Relaxed surfaces of Li3GaZn4Al2Si10S10 (C2/m)

Miller indices refer to the conventional cell with roughly a = 100.4 Å, b = 3.8 Å, c = 6.3 Å, beta = 94.2°. A slab's termination, or an adsorbate's site, needn't be the most stable one. Unless it was free, the lattice is the bulk crystal's, which may come from another functional.

A (60-1) slab (8 Al, 4 Ga, 12 Li, 40 S, 40 Si and 16 Zn atoms), relaxed in r2SCAN+rVV10 with the first 58 atoms held:
120
Lattice="3.7791 0 0 1.8895 52.391 0 0 0 28.2968" pbc="T T F"
Al 3.779 45.722 11.341
Si 3.779 38.661 11.429
Li 3.779 17.694 11.541
Si 3.779 24.748 11.513
S 3.779 48.026 11.543
Li 3.779 6.208 11.687
Si 3.779 27.106 11.652
Ga 1.89 2.616 11.799
Si 3.779 34.171 11.981
S 3.779 13.232 12.12
S 3.779 3.825 12.3
Si 1.89 35.462 12.413
Li 1.89 42.482 12.434
S 1.89 44.977 12.398
Zn 1.89 14.565 12.465
S 1.89 21.732 12.626
Si 1.89 23.932 12.626
Zn 1.89 51.891 12.774
Si 1.89 30.998 12.933
S 1.89 10.103 13.041
S 1.89 0.795 13.26
Si 3.779 32.291 13.368
Zn 3.779 11.399 13.527
Si 3.779 39.357 13.675
S 3.779 41.558 13.675
Zn 3.779 48.724 13.836
S 3.779 18.312 13.903
Li 3.779 20.807 13.867
Si 3.779 27.827 13.888
S 3.779 7.073 14.001
S 1.89 50.058 14.181
Si 1.89 29.119 14.32
Ga 1.89 8.282 14.502
Li 3.779 4.691 14.614
Si 1.89 36.184 14.649
S 1.89 15.263 14.758
Si 1.89 38.542 14.788
Li 1.89 45.595 14.761
Si 1.89 24.628 14.872
Al 1.89 17.567 14.96
S 3.779 46.934 15.222
Si 3.779 25.938 15.255
Zn 1.89 1.509 15.538
Si 3.779 32.98 15.615
S 1.89 3.776 15.676
S 3.779 12.124 15.738
Si 3.779 35.332 15.735
Al 3.779 42.317 15.849
Zn 3.779 14.435 15.885
S 1.89 43.597 16.108
S 3.779 21.509 16.204
Zn 1.89 50.67 16.427
Al 1.89 22.789 16.464
S 3.779 0.591 16.574
S 1.89 8.939 16.637
Si 1.89 29.774 16.577
Si 1.89 32.126 16.698
Zn 1.89 11.206 16.775
S 1.89 8.41 7.016
S 3.779 39.572 7.725
S 3.779 5.356 7.9
Zn 3.779 9.273 7.905
S 3.779 16.936 8.136
S 1.89 48.496 8.085
Si 1.89 34.053 8.327
Si 3.779 37.58 8.33
Zn 3.779 47.291 8.329
Ga 1.89 6.562 8.423
Li 3.779 19.286 8.422
S 1.89 13.707 8.697
Si 1.89 36.36 8.772
Al 1.89 15.944 9.021
Li 1.89 43.85 9.045
Li 3.779 3.409 9.158
S 3.779 45.204 9.16
S 3.779 21.447 9.386
S 1.89 2.045 9.608
Si 3.779 33.574 9.66
S 3.779 10.501 9.796
Zn 3.779 12.911 9.759
Al 3.779 40.469 9.811
Zn 3.779 52.262 10.002
S 1.89 41.773 10.065
Si 3.779 31.316 10.163
Al 1.89 22.353 10.412
Si 1.89 27.782 10.447
Zn 1.89 48.78 10.368
S 1.89 51.156 10.541
S 1.89 7.185 10.613
Zn 1.89 9.469 10.737
Si 1.89 30.1 10.672
Si 1.89 37.339 11.022
S 1.89 16.454 11.205
S 1.89 18.09 17.13
Si 1.89 39.589 17.062
Li 3.779 7.633 17.2
Li 3.779 19.482 17.333
Al 3.779 47.701 17.357
Si 3.779 26.565 17.529
S 3.779 49.95 17.511
Si 3.779 28.945 17.727
Si 3.779 40.77 17.674
Ga 1.89 4.428 17.866
Zn 1.89 15.988 17.939
Si 1.89 37.475 17.927
Si 3.779 36.179 17.961
Li 1.89 44.673 18.139
S 3.779 14.78 18.177
S 3.779 5.629 18.37
S 1.89 46.956 18.433
Zn 3.779 1.759 18.496
S 1.89 23.461 18.613
Si 1.89 25.583 18.622
Si 1.89 32.83 19.015
Si 3.779 34.112 18.962
S 1.89 2.633 19.347
Si 3.779 30.019 19.921
Si 3.779 27.794 20.403
Si 1.89 31.174 20.669
Si 1.89 26.515 20.772

A (60-1) slab (8 Al, 4 Ga, 12 Li, 40 S, 40 Si and 16 Zn atoms), relaxed in r2SCAN+rVV10 with the first 58 atoms held:
120
Lattice="3.7791 0 0 1.8895 52.391 0 0 0 28.2968" pbc="T T F"
Al 3.779 45.722 11.341
Si 3.779 38.661 11.429
Li 3.779 17.694 11.541
Si 3.779 24.748 11.513
S 3.779 48.026 11.543
Li 3.779 6.208 11.687
Si 3.779 27.106 11.652
Ga 1.89 2.616 11.799
Si 3.779 34.171 11.981
S 3.779 13.232 12.12
S 3.779 3.825 12.3
Si 1.89 35.462 12.413
Li 1.89 42.482 12.434
S 1.89 44.977 12.398
Zn 1.89 14.565 12.465
S 1.89 21.732 12.626
Si 1.89 23.932 12.626
Zn 1.89 51.891 12.774
Si 1.89 30.998 12.933
S 1.89 10.103 13.041
S 1.89 0.795 13.26
Si 3.779 32.291 13.368
Zn 3.779 11.399 13.527
Si 3.779 39.357 13.675
S 3.779 41.558 13.675
Zn 3.779 48.724 13.836
S 3.779 18.312 13.903
Li 3.779 20.807 13.867
Si 3.779 27.827 13.888
S 3.779 7.073 14.001
S 1.89 50.058 14.181
Si 1.89 29.119 14.32
Ga 1.89 8.282 14.502
Li 3.779 4.691 14.614
Si 1.89 36.184 14.649
S 1.89 15.263 14.758
Si 1.89 38.542 14.788
Li 1.89 45.595 14.761
Si 1.89 24.628 14.872
Al 1.89 17.567 14.96
S 3.779 46.934 15.222
Si 3.779 25.938 15.255
Zn 1.89 1.509 15.538
Si 3.779 32.98 15.615
S 1.89 3.776 15.676
S 3.779 12.124 15.738
Si 3.779 35.332 15.735
Al 3.779 42.317 15.849
Zn 3.779 14.435 15.885
S 1.89 43.597 16.108
S 3.779 21.509 16.204
Zn 1.89 50.67 16.427
Al 1.89 22.789 16.464
S 3.779 0.591 16.574
S 1.89 8.939 16.637
Si 1.89 29.774 16.577
Si 1.89 32.126 16.698
Zn 1.89 11.206 16.775
S 1.89 8.408 7.016
S 3.779 39.61 7.706
S 3.779 5.354 7.901
Zn 3.779 9.273 7.905
S 3.779 16.936 8.134
S 1.89 48.49 8.085
Si 1.89 34.079 8.328
Si 3.779 37.616 8.316
Zn 3.779 47.284 8.328
Ga 1.89 6.562 8.424
Li 3.779 19.287 8.423
S 1.89 13.705 8.696
Si 1.89 36.393 8.751
Al 1.89 15.944 9.019
Li 1.89 43.833 9.025
Li 3.779 3.413 9.162
S 3.779 45.2 9.165
S 3.779 21.449 9.385
S 1.89 2.042 9.608
Si 3.779 33.585 9.658
S 3.779 10.5 9.796
Zn 3.779 12.913 9.76
Al 3.779 40.464 9.806
Zn 3.779 52.261 9.999
Si 3.779 31.316 10.144
S 1.89 41.777 10.076
Al 1.89 22.354 10.414
Si 1.89 27.779 10.44
Zn 1.89 48.783 10.364
S 1.89 51.154 10.544
S 1.89 7.183 10.614
Zn 1.89 9.47 10.738
Si 1.89 30.104 10.663
Si 1.89 37.338 11.016
S 1.89 16.453 11.203
S 1.89 18.09 17.13
Li 3.779 7.642 17.203
Si 1.89 39.036 17.212
Si 3.779 40.32 17.173
Li 3.779 19.485 17.335
Al 3.779 47.736 17.348
Si 3.779 26.56 17.539
S 3.779 49.97 17.516
Si 3.779 28.944 17.726
Ga 1.89 4.433 17.864
Zn 1.89 15.989 17.939
Si 3.779 36.213 17.971
Li 1.89 44.792 18.07
S 3.779 14.78 18.176
S 3.779 5.631 18.371
S 1.89 47.017 18.446
Zn 3.779 1.765 18.495
S 1.89 23.451 18.61
Si 1.89 25.574 18.612
Si 3.779 34.066 18.758
Si 1.89 37.325 18.786
Si 1.89 32.781 19.026
S 1.89 2.634 19.346
Si 3.779 29.975 19.935
Si 3.779 27.751 20.433
Si 1.89 31.129 20.671
Si 1.89 26.476 20.776

A (20-1) slab (8 Al, 4 Ga, 12 Li, 40 S, 40 Si and 16 Zn atoms), relaxed in r2SCAN+rVV10 with the first 67 atoms held:
120
Lattice="3.7791 0 0 1.8895 50.2186 0 0 0 29.5103" pbc="T T F"
S 3.779 45.998 11.285
S 1.89 42.74 11.431
Si 1.89 31.478 11.616
S 3.779 39.458 11.693
Si 3.779 28.166 11.762
S 1.89 36.006 11.755
Si 1.89 24.858 11.928
Si 3.779 21.551 12.095
Si 1.89 18.209 12.285
Si 3.779 32.658 12.302
Si 1.89 29.317 12.491
Si 3.779 26.009 12.659
S 3.779 14.862 12.831
Si 1.89 22.701 12.824
S 1.89 11.409 12.893
Si 3.779 19.389 12.971
S 3.779 8.127 13.156
S 1.89 4.869 13.301
Al 1.89 16.042 13.39
S 3.779 1.697 13.507
Li 1.89 49.456 13.533
Li 3.779 12.599 13.662
Zn 3.779 46.146 13.668
Zn 1.89 9.34 13.81
Zn 1.89 42.797 13.758
Al 3.779 39.535 13.907
Zn 3.779 6.011 14.083
Li 1.89 36.127 14.192
Ga 1.89 2.751 14.284
S 3.779 48.314 14.344
S 1.89 45.006 14.454
Si 3.779 32.796 14.649
S 3.779 41.724 14.654
Si 1.89 29.482 14.835
S 1.89 38.559 14.754
Si 3.779 26.14 15.006
Si 1.89 22.797 15.173
S 3.779 34.933 15.175
Si 3.779 19.454 15.323
Si 1.89 31.738 15.534
S 1.89 16.259 15.682
Si 3.779 28.395 15.685
Si 1.89 25.052 15.852
Si 3.779 21.71 16.023
S 3.779 12.633 16.104
S 1.89 9.468 16.204
Si 1.89 18.396 16.209
S 3.779 6.186 16.404
S 1.89 2.878 16.514
Ga 3.779 48.44 16.574
Li 3.779 15.064 16.666
Zn 1.89 45.181 16.775
Al 1.89 11.657 16.951
Zn 3.779 41.852 17.048
Zn 3.779 8.394 17.1
Zn 1.89 5.046 17.19
Li 1.89 38.593 17.196
Li 3.779 1.736 17.325
S 1.89 49.494 17.351
Al 3.779 35.15 17.468
S 3.779 46.323 17.556
S 1.89 43.064 17.702
Si 1.89 31.803 17.887
Si 3.779 28.491 18.034
S 1.89 36.33 18.027
S 3.779 39.783 17.964
Si 1.89 25.183 18.199
S 1.89 4.601 7.012
S 3.779 1.404 7.133
Ga 1.89 2.457 7.908
Zn 3.779 45.745 7.986
Li 1.89 49.424 7.952
Zn 3.779 5.203 8.094
S 3.779 47.986 8.064
S 1.89 44.506 8.169
S 3.779 12.187 9.757
S 1.89 9.092 9.889
S 1.89 2.541 10.191
S 3.779 5.874 10.247
Ga 3.779 48.131 10.315
Zn 1.89 44.932 10.417
Al 1.89 11.212 10.637
Li 3.779 14.287 10.611
Zn 3.779 8.185 10.783
Zn 1.89 4.697 10.906
Li 3.779 1.506 11.042
S 1.89 49.222 11.009
Li 1.89 38.264 11.304
Zn 3.779 41.612 11.293
Al 3.779 34.912 12.178
Si 3.779 21.92 18.372
Si 1.89 18.576 18.568
Si 3.779 32.967 18.585
Si 1.89 29.643 18.777
Si 3.779 26.344 18.975
Si 1.89 23.049 19.134
S 1.89 11.641 19.19
S 3.779 15.223 19.151
Si 3.779 19.768 19.272
S 3.779 8.177 19.414
Zn 1.89 9.403 19.46
Li 3.779 12.937 19.608
Al 1.89 16.433 19.712
Zn 1.89 42.529 19.905
Al 3.779 39.817 20.249
Li 1.89 36.501 20.596
Si 3.779 33.469 20.971
S 1.89 38.877 21.046
S 3.779 42.009 20.99
Si 1.89 29.823 21.15
Si 1.89 32.157 21.217
Si 3.779 26.817 21.388
Si 1.89 23.172 21.512
Si 1.89 25.502 21.581
S 3.779 35.428 21.557
Si 3.779 20.202 21.694
Si 1.89 18.9 21.799
S 1.89 16.825 21.951
Si 3.779 28.992 22.295
Si 3.779 22.348 22.667

A (10-1) slab (16 Al, 8 Ga, 24 Li, 80 S, 80 Si and 32 Zn atoms), relaxed in r2SCAN+rVV10 with the first 122 atoms held:
240
Lattice="3.7791 0 0 0 100.3091 0 0 0 30.4833" pbc="T T F"
Li 1.89 64.558 11.235
Al 0 61.14 11.307
Li 1.89 35.546 13.223
Al 0 38.965 13.151
Zn 1.89 42.23 13.207
Li 0 88.007 13.236
Zn 0 94.609 13.227
Ga 1.89 97.875 13.23
Si 0 18.834 13.309
Zn 0 45.577 13.326
Si 0 67.903 13.339
Al 1.89 84.554 13.292
Zn 1.89 91.27 13.291
Si 1.89 22.18 13.368
Si 0 25.527 13.41
Si 1.89 28.873 13.449
Li 1.89 48.89 13.398
Si 1.89 71.249 13.359
Si 0 74.561 13.398
Si 1.89 77.873 13.44
S 1.89 2.216 13.461
S 1.89 15.623 13.468
Si 0 32.192 13.471
S 1.89 51.346 13.527
S 0 54.525 13.519
S 0 61.077 13.521
Si 0 81.187 13.501
S 0 5.524 13.558
S 1.89 8.813 13.564
S 1.89 57.786 13.578
S 0 11.978 13.662
S 1.89 64.527 13.675
S 1.89 37.938 13.936
S 0 85.697 13.923
S 0 41.102 14.034
S 1.89 44.391 14.039
S 0 92.439 14.02
Si 1.89 17.723 14.127
Si 0 21.042 14.149
S 0 34.292 14.13
S 0 47.699 14.137
Si 1.89 69.037 14.097
S 1.89 89.147 14.077
S 1.89 95.7 14.078
S 0 98.878 14.071
Li 0 1.026 14.2
Si 1.89 24.388 14.187
Si 0 27.735 14.23
Si 0 72.352 14.158
Si 1.89 75.664 14.2
Si 0 78.975 14.239
Zn 1.89 4.338 14.272
Si 1.89 31.081 14.288
Zn 0 58.955 14.307
Al 0 65.671 14.306
Si 1.89 82.322 14.259
Zn 0 7.685 14.391
Al 1.89 10.951 14.446
Li 0 14.369 14.375
Ga 0 52.35 14.367
Zn 1.89 55.615 14.371
Li 1.89 62.217 14.362
Al 1.89 89.085 16.291
Zn 0 92.35 16.346
Al 0 34.365 16.431
Li 1.89 37.819 16.375
Zn 0 41.081 16.431
Zn 1.89 44.42 16.366
Ga 0 47.686 16.37
Si 1.89 68.955 16.449
Li 0 85.666 16.363
Si 1.89 17.714 16.479
Si 0 21.06 16.498
Si 1.89 24.372 16.538
Si 0 72.301 16.508
Zn 1.89 95.698 16.465
Li 0 99.01 16.538
Si 0 27.684 16.58
Si 1.89 30.998 16.64
S 0 52.337 16.601
S 0 65.743 16.608
Si 1.89 75.647 16.55
Si 0 78.994 16.589
Si 1.89 82.313 16.61
S 0 1.158 16.666
S 1.89 4.336 16.659
S 0 7.597 16.717
S 1.89 10.889 16.661
S 1.89 55.645 16.698
S 0 58.933 16.703
S 0 14.338 16.815
S 1.89 62.098 16.801
S 1.89 35.509 17.062
S 0 88.058 17.076
Si 0 18.848 17.237
S 0 38.958 17.216
S 1.89 42.25 17.16
S 0 45.511 17.218
S 1.89 48.689 17.211
S 1.89 91.223 17.174
S 0 94.511 17.179
Si 1.89 22.163 17.297
Si 0 25.475 17.339
Li 1.89 51.146 17.339
Si 0 67.843 17.267
Si 1.89 71.162 17.288
Si 0 74.509 17.327
S 1.89 84.413 17.269
S 1.89 97.819 17.276
Zn 1.89 8.766 17.446
Al 1.89 15.482 17.446
Si 1.89 28.787 17.379
Si 0 32.133 17.399
Zn 0 54.458 17.412
Si 1.89 77.855 17.369
Si 0 81.202 17.428
Ga 1.89 2.161 17.507
Zn 0 5.427 17.511
Li 0 12.028 17.502
Zn 1.89 57.806 17.531
Li 1.89 64.49 17.515
Al 0 61.071 17.586
Si 1.89 21.926 6.746
Si 1.89 28.604 6.775
S 1.89 15.461 7.068
S 1.89 51.529 7.132
S 0 54.722 7.232
S 1.89 8.822 7.301
S 0 11.98 7.35
Si 0 18.705 7.646
Zn 0 45.607 7.596
Si 1.89 17.385 7.745
Si 1.89 24.058 7.749
Si 0 25.385 7.66
S 1.89 44.36 7.697
Li 1.89 49.273 7.729
Si 0 21.041 7.845
Si 0 31.99 7.846
S 0 34.075 7.834
S 0 47.837 7.845
Si 0 27.71 7.88
Si 1.89 30.688 7.877
Li 0 14.313 7.972
Ga 0 52.529 7.979
Al 1.89 10.988 8.097
Zn 1.89 55.262 8.35
Zn 0 8.253 8.382
Si 0 72.149 9.885
Si 0 78.808 9.945
Zn 1.89 44.642 9.963
Al 0 34.324 10.088
Ga 0 47.832 10.099
Si 1.89 17.804 10.158
Si 0 21.138 10.21
Si 1.89 24.417 10.186
S 0 65.66 10.242
S 1.89 4.371 10.331
Si 0 27.713 10.256
Si 1.89 30.99 10.323
Li 1.89 37.764 10.325
S 0 52.445 10.264
S 0 1.21 10.378
S 1.89 10.935 10.378
S 0 59.044 10.402
S 0 14.428 10.534
S 1.89 55.78 10.544
S 0 7.601 10.556
S 1.89 62.184 10.605
S 1.89 35.502 10.731
Zn 0 41.215 10.66
S 1.89 42.409 10.849
Si 1.89 68.917 10.778
Si 1.89 75.591 10.848
Zn 1.89 95.577 10.818
Li 0 99.249 10.788
Si 0 18.934 10.945
S 0 39.016 10.898
S 0 45.63 10.914
S 1.89 48.854 10.885
Si 0 67.581 10.925
S 0 94.329 10.928
Si 1.89 22.227 11.014
Si 0 25.52 11.031
Li 1.89 51.357 11.034
Si 1.89 71.241 10.981
Si 0 74.255 10.955
S 1.89 84.288 11.026
S 1.89 97.817 10.983
Zn 1.89 8.812 11.121
Li 0 12.069 11.097
Al 1.89 15.536 11.131
Si 1.89 28.789 11.091
Si 0 32.128 11.108
Zn 0 54.563 11.097
Si 1.89 77.91 11.051
Si 0 80.891 11.057
Si 1.89 82.204 11.051
Ga 1.89 2.258 11.176
Zn 0 5.315 11.174
Zn 1.89 58.091 11.194
Li 1.89 35.782 19.333
Zn 1.89 41.617 19.314
Al 0 38.898 19.472
Li 0 88.017 19.541
Zn 0 94.739 19.549
Si 0 68.243 19.635
Al 1.89 84.425 19.587
Zn 1.89 91.233 19.595
Ga 1.89 97.779 19.559
Si 1.89 71.211 19.671
S 1.89 2.205 19.756
S 0 5.694 19.816
S 1.89 57.471 19.84
S 0 60.945 19.825
Si 0 74.84 19.771
Si 1.89 77.828 19.762
Li 0 0.773 19.886
Zn 1.89 4.447 19.913
Zn 0 58.684 19.937
Si 0 72.551 19.858
Si 0 81.454 19.888
S 1.89 64.596 20.01
Al 0 65.902 19.953
Si 0 79.157 19.951
Li 1.89 62.226 20.062
S 0 85.687 20.051
S 0 92.432 20.196
S 1.89 37.882 20.286
S 0 41 20.384
S 1.89 89.104 20.387
S 1.89 95.659 20.412
S 0 98.817 20.368
Si 1.89 69.094 20.774
Si 1.89 75.728 20.849
Si 1.89 82.393 20.865
Li 0 85.96 22.34
Zn 0 91.773 22.352
Al 1.89 89.055 22.64
S 0 88.019 23.427
S 1.89 91.19 23.461

A (50-1) slab (16 Al, 8 Ga, 24 Li, 80 S, 80 Si and 32 Zn atoms), relaxed in r2SCAN+rVV10 with the first 141 atoms held:
240
Lattice="3.7791 0 0 0 103.1409 0 0 0 29.7281" pbc="T T F"
Li 0 2.083 11.347
Ga 1.89 5.675 11.445
S 0 15.723 11.432
Li 1.89 39.938 11.374
S 1.89 95.059 11.362
Li 0 18.216 11.541
S 1.89 42.431 11.483
Ga 0 52.478 11.47
Li 1.89 56.07 11.567
S 0 66.236 11.552
Si 0 29.709 11.712
Si 0 77.849 11.716
Al 1.89 90.413 11.719
Si 0 25.223 11.971
S 1.89 53.656 12.041
Si 0 80.19 11.973
S 1.89 12.629 12.107
Li 1.89 67.546 12.09
S 0 91.675 12.053
Zn 1.89 101.994 12.084
Zn 1.89 49.31 12.261
S 1.89 1.108 12.354
Al 1.89 14.918 12.443
Si 0 36.745 12.43
S 1.89 63.057 12.409
Si 1.89 26.487 12.478
Si 1.89 74.589 12.474
S 0 38.943 12.558
Si 0 87.198 12.742
Si 1.89 21.972 12.767
S 0 50.575 12.822
Zn 0 64.368 12.831
Si 1.89 76.935 12.75
Zn 0 98.718 12.784
S 0 9.439 12.903
Zn 0 46.087 13.137
S 0 59.88 13.146
S 0 101.017 13.065
Zn 0 11.737 13.184
Si 0 23.257 13.226
Si 1.89 33.521 13.218
Si 1.89 88.483 13.201
S 0 71.513 13.41
Si 1.89 35.867 13.494
Si 0 73.71 13.538
Si 1.89 83.969 13.49
Al 1.89 95.538 13.525
S 1.89 6.206 13.614
S 1.89 47.398 13.559
Zn 1.89 61.145 13.707
Zn 1.89 8.462 13.884
S 0 18.78 13.915
Li 1.89 42.91 13.878
S 1.89 56.799 13.927
S 1.89 97.826 13.861
Si 0 30.266 13.995
Si 0 85.233 13.997
Al 1.89 20.043 14.248
Si 0 32.607 14.252
Si 0 80.746 14.256
S 0 44.22 14.416
Li 1.89 54.385 14.401
Li 0 92.239 14.427
Ga 1.89 1.639 14.523
Ga 0 57.977 14.498
S 1.89 68.025 14.485
S 0 94.733 14.536
Li 0 5.231 14.621
S 1.89 15.397 14.606
Li 1.89 70.518 14.594
Si 1.89 27.01 14.769
Al 0 39.574 14.773
Si 1.89 82.011 14.765
Si 1.89 29.351 15.026
Si 1.89 77.525 15.025
S 0 2.817 15.094
Li 0 16.707 15.144
S 1.89 40.836 15.107
Zn 0 51.155 15.137
S 0 64.931 15.161
Zn 0 101.612 15.315
S 0 53.41 15.407
S 0 12.218 15.462
Si 0 23.75 15.527
Al 0 67.22 15.496
Si 0 78.789 15.531
Si 1.89 89.047 15.484
S 1.89 91.244 15.612
Si 0 26.096 15.804
Si 1.89 36.359 15.796
Zn 1.89 47.879 15.837
Si 0 74.274 15.82
Zn 1.89 13.529 15.884
S 1.89 102.877 15.875
S 1.89 61.741 15.957
S 1.89 50.178 16.118
S 1.89 9.041 16.2
Zn 1.89 64.039 16.238
Zn 1.89 98.389 16.191
Si 0 37.644 16.255
Si 1.89 75.559 16.279
Si 0 85.823 16.271
S 1.89 20.674 16.463
Si 0 33.13 16.544
Si 0 88.169 16.548
Si 1.89 22.871 16.591
Al 0 44.699 16.579
S 0 99.7 16.613
S 0 58.508 16.668
Zn 0 10.306 16.76
S 0 46.987 16.914
Zn 0 60.764 16.938
Li 0 95.212 16.931
S 0 5.96 16.981
S 1.89 71.082 16.968
Si 1.89 82.568 17.049
Si 1.89 34.394 17.05
Si 1.89 29.907 17.31
Al 0 72.345 17.302
Si 1.89 84.909 17.306
Li 0 3.546 17.454
S 0 17.186 17.539
Li 1.89 41.4 17.481
S 1.89 96.522 17.469
Ga 1.89 7.138 17.552
Li 0 19.679 17.648
S 1.89 43.894 17.59
Ga 0 53.941 17.577
Li 1.89 57.533 17.674
S 0 67.699 17.659
Si 0 31.172 17.819
Si 0 79.312 17.823
Al 1.89 91.876 17.827
Si 0 26.686 18.078
S 1.89 55.119 18.148
Si 0 81.653 18.08
Zn 1.89 0.316 18.191
S 1.89 14.092 18.214
Li 1.89 69.009 18.197
S 0 93.138 18.16
Zn 1.89 50.773 18.368
S 0 58.513 7.017
S 1.89 46.199 7.336
Zn 0 45 7.554
S 1.89 55.403 7.679
Si 0 79.26 7.731
Zn 1.89 59.301 7.969
Li 1.89 41.608 8.268
S 0 42.878 8.315
Ga 0 56.569 8.283
S 1.89 66.484 8.349
S 1.89 39.36 8.934
Li 1.89 68.719 8.874
Si 1.89 79.967 8.897
Li 1.89 53.476 8.966
S 0 63.428 9.014
Si 1.89 34.9 9.244
S 0 52.066 9.245
Al 0 38.133 9.339
Si 0 77.491 9.292
Al 0 65.659 9.365
Si 0 72.763 9.435
Si 1.89 76.133 9.444
Zn 0 49.877 9.509
Zn 1.89 46.398 9.633
S 1.89 89.677 9.564
Si 0 84.118 9.911
S 1.89 7.525 10.032
S 1.89 48.736 9.968
S 1.89 60.313 9.98
Zn 1.89 62.7 10.06
Si 1.89 87.662 10.075
Si 0 35.941 10.198
Si 1.89 73.918 10.167
Si 0 86.406 10.432
Al 0 43.295 10.533
S 0 56.997 10.527
S 0 98.43 10.478
Zn 1.89 97.215 10.675
Si 1.89 33.147 10.804
S 0 45.574 10.757
Zn 0 59.256 10.826
S 0 4.457 10.914
Zn 0 8.365 10.924
Si 0 31.852 10.894
Si 1.89 81.093 10.934
S 1.89 69.698 10.958
Al 0 71.039 11.139
Si 1.89 83.444 11.131
Li 0 93.773 11.102
Si 1.89 28.467 11.216
Zn 0 65.542 18.339
S 1.89 2.587 18.479
Al 1.89 16.382 18.516
Si 0 38.537 18.52
S 1.89 64.321 18.544
Si 1.89 27.961 18.61
Si 1.89 76.358 18.584
S 0 40.567 18.711
Si 0 89.213 18.755
Si 1.89 23.46 18.884
Si 0 75.072 18.888
S 0 10.914 19.033
Si 1.89 37.276 18.986
S 0 51.911 18.979
Zn 0 100.029 18.966
Si 1.89 78.638 19.127
S 0 102.416 19.052
Si 0 86.908 19.189
Zn 0 13.271 19.347
Si 0 24.753 19.368
Si 1.89 34.975 19.359
Zn 1.89 9.775 19.505
S 0 73.073 19.463
Si 1.89 85.639 19.571
Si 1.89 90.223 19.636
Al 1.89 97.07 19.664
S 1.89 7.584 19.77
S 1.89 99.301 20.014
Li 0 6.192 20.143
S 0 20.278 20.064
Si 0 32.069 20.111
Li 0 93.973 20.312
Al 1.89 21.565 20.401
Si 1.89 30.807 20.551
Ga 1.89 3.037 20.714
S 1.89 16.787 20.725
Si 0 34.369 20.652
S 0 96.246 20.683
Li 0 18.126 20.93
Si 1.89 28.51 20.926
Zn 0 0.308 21.051
S 0 4.205 21.321
Zn 1.89 14.661 21.454
S 0 13.445 21.638
Si 0 25.627 21.663
S 1.89 1.105 21.998
Si 1.89 24.361 21.987
Si 0 27.916 22.224
S 1.89 22.352 22.532
